Relaxed structures from a DFT study of the aqueous equilibrium [PtCl(H2O)3]⁺ ⇌ [PtCl(OH)(H2O)2] + H⁺

They can include metastable forms and fragments. Learned potentials proposed many of the starting structures.

A dissolved species (1 Cl, 6 H, 3 O and 1 Pt atoms, charge +1, singlet), relaxed in B3LYP-D4 in a continuum of water:
11
pbc="F F F"
Pt -0.243 -0.229 -0.13
Cl -2.058 -1.386 -0.913
O -0.787 1.448 -1.163
O 1.443 0.79 0.598
O 0.395 -1.848 0.945
H 1.315 1.084 1.518
H -1.245 2.098 -0.596
H -0.268 -2.563 0.997
H 1.65 1.596 0.09
H 1.194 -2.253 0.557
H -1.397 1.264 -1.903

A dissolved species (1 Cl, 6 H, 3 O and 1 Pt atoms, charge +1, singlet), relaxed in B3LYP-D4 in a continuum of water:
11
pbc="F F F"
Pt 0.044 0.368 -0.286
Cl -0.268 2.443 -1.205
O 0.791 1.208 1.42
O -0.62 -0.519 -2.007
O 0.325 -1.546 0.528
H 0.216 1.046 2.192
H 0.883 2.178 1.354
H -1.539 -0.28 -2.23
H -0.602 -1.493 -1.95
H -0.386 -1.784 1.151
H 1.155 -1.62 1.033

A dissolved species with 12 outer waters (1 Cl, 30 H, 15 O and 1 Pt atoms, charge +1, singlet), relaxed in B3LYP-D4 in a continuum of water:
47
pbc="F F F"
Pt -1.686 -0.383 -0.43
Cl -3.835 -1.198 -0.147
O -2.388 1.433 -1.057
O 0.263 0.294 -0.69
O -0.983 -2.201 0.182
H 0.491 0.998 -0.003
H -1.815 2.222 -0.762
H -1.311 -2.936 -0.417
H 0.409 0.692 -1.607
H 0.019 -2.234 0.188
H -3.324 1.634 -0.747
O -4.84 1.878 -0.195
H -5.102 0.95 -0.058
H -5.442 2.21 -0.881
O 1.631 -1.919 0.266
H 2.279 -2.47 -0.24
H 1.505 -1.08 -0.223
O 0.715 2.035 1.208
H 1.662 2.158 1.481
H 0.267 1.523 1.928
O 1.494 -1.431 2.935
H 1.605 -1.676 1.982
H 1.385 -2.267 3.412
O 3.298 2.326 1.989
H 3.911 2.198 1.249
H 3.456 1.554 2.592
O -0.994 3.483 -0.292
H -0.517 3.882 -1.036
H -0.295 3.086 0.287
O -0.602 0.37 2.923
H 0.084 -0.34 2.966
H -1.249 0.046 2.272
O -1.928 -4.145 -1.351
H -1.588 -4.099 -2.259
H -2.885 -4.008 -1.443
O 3.549 0.221 3.711
H 4.384 -0.265 3.638
H 2.849 -0.429 3.453
O 0.621 1.22 -3.114
H 1.04 2.094 -3.14
H -0.295 1.357 -3.468
O 3.402 -3.529 -1.04
H 4.275 -3.125 -1.166
H 3.117 -3.776 -1.934
O -1.999 1.503 -3.825
H -2.286 1.441 -2.887
H -2.347 0.704 -4.248

A dissolved species (1 Cl, 5 H, 3 O and 1 Pt atoms, singlet), relaxed in B3LYP-D4 in a continuum of water:
10
pbc="F F F"
Pt -0.044 -0.064 0.419
Cl -0.607 -1.607 2.023
O 0.15 -1.541 -1.082
O -0.192 1.434 1.701
O 0.519 1.367 -1.029
H -0.037 1.324 -1.828
H -0.643 -2.1 -1.169
H -0.446 1.068 2.563
H 0.415 2.274 -0.688
H 0.885 -2.156 -0.911

A dissolved species (1 Cl, 5 H, 3 O and 1 Pt atoms, singlet), relaxed in B3LYP-D4 in a continuum of water:
10
pbc="F F F"
Pt -0.096 -0.077 0.395
Cl -0.724 -1.616 1.98
O 0.035 -1.562 -1.106
O -0.202 1.421 1.682
O 0.52 1.338 -1.046
H -0.163 1.49 -1.724
H -0.551 -2.32 -0.935
H -0.425 1.057 2.553
H 0.674 2.207 -0.633
H 0.931 -1.938 -1.167

A dissolved species (1 Cl, 5 H, 3 O and 1 Pt atoms, singlet), relaxed in B3LYP-D4 in a continuum of water:
10
pbc="F F F"
Pt -0.034 -0.05 0.438
Cl -0.581 -1.591 2.05
O 0.167 -1.526 -1.062
O -0.186 1.449 1.72
O 0.518 1.383 -1.013
H 0.124 1.198 -1.884
H -0.644 -2.049 -1.194
H -0.446 1.084 2.58
H 0.215 2.276 -0.77
H 0.866 -2.174 -0.865

A dissolved species with 12 outer waters (1 Cl, 29 H, 15 O and 1 Pt atoms, singlet), relaxed in B3LYP-D4 in a continuum of water:
46
pbc="F F F"
Pt -1.701 0.104 1.208
Cl -3.262 -1.131 2.389
O -1.5 -1.412 -0.208
O -1.878 1.614 2.52
O -0.286 1.229 0.154
H -0.726 1.649 -0.653
H -1.222 -2.277 0.234
H -2.292 1.281 3.331
H 0.041 1.98 0.734
H -0.718 -1.205 -0.787
O 0.278 3.09 1.952
H -0.49 2.646 2.397
H -0.095 3.926 1.598
O 2.29 -1.542 -3.623
H 3.002 -0.912 -3.809
H 1.795 -1.153 -2.863
O 2.033 -2.892 0.059
H 2.721 -2.714 0.717
H 2.497 -3.301 -0.723
O 0.882 -0.851 -1.357
H 0.859 -0.004 -0.871
H 1.348 -1.491 -0.763
O 3.124 -3.815 -2.221
H 2.911 -3.038 -2.789
H 4.106 -3.863 -2.192
O -3.239 3.65 1.409
H -2.774 2.886 1.848
H -2.523 4.29 1.217
O -1.483 2.193 -1.959
H -1.124 3.035 -2.275
H -2.413 2.393 -1.663
O -0.989 -3.103 3.547
H -0.278 -2.582 3.951
H -1.688 -2.449 3.342
O -0.534 -3.619 0.853
H -0.6 -3.502 1.83
H 0.411 -3.454 0.63
O -1.019 5.337 0.851
H -0.845 5.513 -0.087
H -0.958 6.203 1.285
O -3.954 2.601 -0.97
H -4.516 3.241 -1.432
H -3.742 3.021 -0.091
O 5.899 -4.033 -2.029
H 6.337 -3.187 -1.846
H 6.317 -4.351 -2.845
